Relaxed structures: WSi2N4 on SnS

In the stack, the two sheets are strained by up to about 3% to share a cell.

The stack (N36S8Si18Sn8W9), relaxed in r2SCAN+rVV10:
79
Lattice="8.69 0 0 -4.345 7.7298 0 0 0 27.3438" pbc="T T F"
Sn 2.375 1.934 6.988
Sn 6.719 1.932 6.988
Sn -1.972 5.798 6.986
Sn 2.375 5.797 6.987
S 4.141 0 7.417
S 8.486 0.003 7.419
S -0.205 3.865 7.406
S 4.142 3.864 7.418
S 1.975 1.937 9.546
S 6.315 1.929 9.548
S -2.372 5.801 9.542
S 1.98 5.795 9.539
Sn 0.197 0 9.969
Sn 0.19 3.87 9.954
Sn 4.547 3.869 9.968
Sn 0.196 7.723 9.966
N 1.758 1.012 13.398
N 4.657 1.019 13.405
N 7.552 1.016 13.402
N 0.314 3.589 13.413
N 3.204 3.59 13.407
N 6.105 3.592 13.395
N -1.137 6.167 13.399
N 1.758 6.168 13.399
N 4.656 6.165 13.398
Si 0.311 1.882 13.88
Si 3.205 1.885 13.876
Si 6.106 1.887 13.876
Si -1.137 4.462 13.876
Si 1.76 4.463 13.882
Si 4.655 4.46 13.874
Si -2.585 7.036 13.875
Si 0.31 7.039 13.875
Si 3.207 7.038 13.872
N 0.311 1.896 15.616
N 3.205 1.897 15.614
N 6.104 1.9 15.614
N -1.139 4.474 15.613
N 1.759 4.476 15.617
N 4.656 4.474 15.613
N -2.587 7.051 15.613
N 0.31 7.051 15.613
N 3.207 7.051 15.612
W 0.31 0.185 16.859
W 3.207 0.185 16.858
W 6.103 0.186 16.858
W -1.138 2.762 16.859
W 1.758 2.762 16.86
W 4.655 2.762 16.858
W -2.587 5.339 16.858
W 0.31 5.339 16.859
W 3.207 5.339 16.859
N 0.31 1.898 18.104
N 3.207 1.898 18.104
N 6.103 1.898 18.104
N -1.138 4.475 18.104
N 1.759 4.475 18.104
N 4.655 4.474 18.103
N -2.586 7.051 18.103
N 0.31 7.052 18.103
N 3.207 7.051 18.103
Si 0.31 1.884 19.841
Si 3.206 1.884 19.841
Si 6.103 1.884 19.841
Si -1.139 4.46 19.841
Si 1.758 4.461 19.841
Si 4.655 4.46 19.841
Si -2.587 7.037 19.841
Si 0.31 7.037 19.841
Si 3.206 7.037 19.841
N 1.758 1.013 20.318
N 4.655 1.013 20.318
N 7.551 1.013 20.318
N 0.31 3.59 20.318
N 3.207 3.59 20.318
N 6.103 3.59 20.318
N -1.138 6.167 20.318
N 1.758 6.167 20.318
N 4.655 6.167 20.318
